Relaxed surfaces of Tm2Mo2C3 (C2/m)

Miller indices refer to the conventional cell with roughly a = 11.5 Å, b = 3.3 Å, c = 5.6 Å, beta = 111.2°. A slab's termination, or an adsorbate's site, needn't be the most stable one. Unless it was free, the lattice is the bulk crystal's, which may come from another functional.

A (31-1) slab (9 C, 6 Mo and 6 Tm atoms), relaxed in RPBE:
21
Lattice="6.5994 0 0 2.2105 6.297 0 0 0 20.9513" pbc="T T F"
Mo 1.005 1.831 7.937
C 2.603 3.102 8.019
C 6.17 3.183 8.038
C 2.271 6.29 7.965
Tm 4.539 1.372 8.057
Tm 4.33 4.82 8.056
Mo 7.782 4.595 8.439
Mo 5.962 3.202 10.204
Tm 0.47 0.111 10.467
C 4.915 1.474 10.476
Tm 2.761 2.837 10.484
C 4.413 4.634 10.452
C 7.628 4.611 10.499
Mo 6.078 6.043 10.747
Mo 4.259 4.65 12.513
Tm 5.291 1.576 12.895
Tm 7.71 4.424 12.895
C 2.838 6.142 12.932
C 5.87 6.062 12.913
Mo 2.225 1.117 13.015
C 3.17 2.955 12.986

A (31-1) slab with CO added as an adsorbate (10 C, 6 Mo, 1 O and 6 Tm atoms), relaxed in RPBE with the first 13 atoms held:
23
Lattice="6.5994 0 0 2.2105 6.297 0 0 0 20.9513" pbc="T T F"
Mo 1.005 1.831 6.687
C 2.271 6.29 6.715
Tm 4.539 1.372 6.807
C 2.603 3.102 6.769
C 6.17 3.183 6.788
Tm 4.33 4.82 6.806
Mo 7.782 4.595 7.189
Mo 5.962 3.202 8.954
Tm 0.47 0.111 9.217
C 4.915 1.474 9.226
Tm 2.761 2.837 9.234
C 4.413 4.634 9.202
C 7.628 4.611 9.249
Mo 6.119 6.017 9.527
Mo 4.252 4.684 11.274
C 2.821 6.047 11.627
C 5.915 6.045 11.618
Tm 5.319 1.546 11.714
C 3.266 2.977 11.682
Tm 7.723 4.357 11.717
Mo 2.128 1.2 11.917
C 0.917 2.137 13.107
O 6.633 2.756 13.707
